Relaxed structures: Pbcn Mo2C(010) on Cmc21 Si2N2O(110)

1 cell of Mo2C(010) on 1 of Si2N2O(110), with [100] along [001]; the film is strained by +2.7% and +0.2% in the plane and −1.6% along its normal. The learned potential PET-MAD placed the film on the substrate, for up to three pairs of terminations. DFT then relaxed up to 6 Å on each side of the interface, with the rest of the substrate held and the rest of the film rigid, and the same atoms of each slab alone.

The interface (8 C, 16 Mo, 16 N, 8 O and 16 Si atoms), relaxed in r2SCAN+rVV10:
64
Lattice="4.8488 0 0 0 5.2174 0 0 0 43.2" pbc="T T F"
N 0.728 2.259 7.072
Si 2.231 2.621 7.489
O 2.815 4.103 7.599
N 3.181 1.462 8.231
Si 0.028 1.683 8.472
Si 2.426 0.007 8.752
N 0.745 0.19 9.04
O 0.22 2.77 9.707
Si 4.846 4.314 10.157
N 3.168 4.71 10.216
N 0.747 4.506 11.696
Si 2.42 4.879 11.76
O 2.679 1.174 12.29
N 3.174 3.775 12.851
Si 4.848 4.005 13.167
Si 2.423 2.328 13.404
N 0.749 2.558 13.72
O 0.255 5.16 14.281
Si 4.848 1.455 14.816
N 3.174 1.84 14.881
N 0.749 1.605 16.358
Si 2.423 1.991 16.423
O 2.679 3.503 16.959
N 3.174 0.887 17.519
Si 4.848 1.118 17.835
Si 2.423 4.658 18.073
N 0.749 4.888 18.389
O 0.255 2.272 18.949
Si 4.842 3.784 19.479
N 3.164 4.141 19.543
N 0.732 3.97 21.029
Si 2.419 4.324 21.084
O 2.697 0.635 21.538
N 3.149 3.227 22.217
Si 4.843 3.407 22.476
Si 2.406 1.726 22.718
N 0.702 1.907 22.901
O 0.31 4.489 23.721
Si 4.793 0.876 24.079
N 3.122 1.147 24.164
C 0.639 1.44 25.674
Mo 2.136 5.178 25.856
Mo 4.149 3.038 25.953
C 0.723 4.062 27.048
Mo 1.96 2.337 27.128
Mo 4.298 0.548 27.204
C 3.106 1.452 28.687
Mo 4.393 3.191 28.679
Mo 1.865 4.915 28.681
Mo 4.359 0.543 30.137
Mo 1.886 2.342 30.132
C 3.124 4.047 30.136
C 0.696 1.443 31.649
Mo 4.308 3.156 31.662
Mo 1.935 4.949 31.662
Mo 4.3 0.565 33.097
Mo 1.94 2.327 33.099
C 0.696 4.054 33.088
C 3.119 1.447 34.672
Mo 4.423 3.156 34.654
Mo 1.817 4.953 34.654
Mo 4.395 0.381 35.836
Mo 1.843 2.516 35.835
C 3.124 4.054 36.155

The strained slab of Pbcn Mo2C(010) alone (8 C and 16 Mo atoms), relaxed in r2SCAN+rVV10:
24
Lattice="4.8488 0 0 0 5.2174 0 0 0 24" pbc="T T F"
C 0.684 1.429 6.766
Mo 4.241 2.98 7.048
Mo 1.976 5.097 7.048
Mo 4.222 0.526 8.201
Mo 1.996 2.333 8.201
C 0.684 4.038 8.204
C 3.108 1.43 9.758
Mo 4.39 3.178 9.802
Mo 1.827 4.898 9.802
Mo 4.336 0.553 11.238
Mo 1.881 2.306 11.239
C 3.109 4.038 11.234
C 0.684 1.429 12.753
Mo 4.296 3.142 12.766
Mo 1.923 4.935 12.766
Mo 4.287 0.55 14.201
Mo 1.928 2.313 14.203
C 0.683 4.04 14.192
C 3.107 1.433 15.776
Mo 4.41 3.142 15.758
Mo 1.804 4.939 15.758
Mo 4.382 0.366 16.94
Mo 1.83 2.502 16.939
C 3.112 4.04 17.259

The interface (8 C, 16 Mo, 16 N, 8 O and 16 Si atoms), relaxed in r2SCAN+rVV10:
64
Lattice="4.8488 0 0 0 5.2174 0 0 0 43.2" pbc="T T F"
N 0.728 2.259 7.015
Si 2.231 2.621 7.431
O 2.815 4.103 7.542
N 3.181 1.462 8.174
Si 0.028 1.683 8.415
Si 2.426 0.007 8.694
N 0.745 0.19 8.982
O 0.22 2.77 9.649
Si 4.846 4.314 10.1
N 3.168 4.71 10.159
N 0.747 4.506 11.639
Si 2.42 4.879 11.702
O 2.679 1.174 12.233
N 3.174 3.775 12.793
Si 4.848 4.005 13.109
Si 2.423 2.328 13.347
N 0.749 2.558 13.663
O 0.255 5.16 14.224
Si 4.848 1.455 14.759
N 3.174 1.84 14.824
N 0.749 1.605 16.301
Si 2.423 1.991 16.366
O 2.679 3.503 16.901
N 3.174 0.887 17.462
Si 4.848 1.118 17.778
Si 2.423 4.658 18.015
N 0.749 4.888 18.331
O 0.255 2.272 18.892
Si 4.847 3.783 19.427
N 3.174 4.168 19.484
N 0.747 3.923 20.982
Si 2.433 4.261 21.032
O 2.745 0.497 21.661
N 3.186 3.108 22.045
Si 4.838 3.331 22.415
Si 2.469 1.702 22.71
N 0.772 1.883 22.952
O 0.109 4.445 23.646
Si 0.015 0.855 24.159
N 3.256 1.441 24.213
C 0.827 0.526 25.783
Mo 2.167 2.079 25.878
Mo 0.16 3.743 25.895
C 3.494 3.047 27.176
Mo 2.121 4.695 27.276
Mo 4.692 1.328 27.487
Mo 2.185 2.126 28.743
C 3.367 0.408 28.799
Mo 4.626 3.92 28.783
Mo 4.622 1.285 30.3
C 0.992 3.004 30.293
Mo 2.193 4.722 30.273
C 0.992 0.395 31.771
Mo 2.222 2.104 31.774
Mo 4.611 3.905 31.772
Mo 4.641 1.292 33.288
C 3.416 3.007 33.253
Mo 2.19 4.72 33.291
Mo 2.182 2.105 34.703
Mo 4.657 3.914 34.696
C 3.416 0.398 34.805
Mo 0.02 1.278 36.062
Mo 1.958 4.739 36.062
C 0.99 3.009 36.252

The strained slab of Pbcn Mo2C(010) alone (8 C and 16 Mo atoms), relaxed in r2SCAN+rVV10:
24
Lattice="4.8488 0 0 0 5.2174 0 0 0 24" pbc="T T F"
C 0.996 0.41 6.724
Mo 1.922 2.152 6.904
Mo 0.071 3.886 6.904
C 3.421 3.019 8.152
Mo 4.664 1.319 8.323
Mo 2.177 4.719 8.322
Mo 2.187 2.118 9.719
Mo 4.654 3.919 9.719
C 3.42 0.41 9.771
Mo 4.628 1.299 11.247
Mo 2.211 4.739 11.247
C 0.996 3.019 11.258
C 0.995 0.409 12.729
Mo 2.225 2.118 12.732
Mo 4.614 3.919 12.73
Mo 4.644 1.306 14.246
C 3.418 3.021 14.211
Mo 2.193 4.734 14.249
Mo 2.184 2.119 15.661
Mo 4.66 3.929 15.653
C 3.419 0.412 15.763
Mo 0.023 1.292 17.02
Mo 1.961 4.753 17.019
C 0.992 3.023 17.21
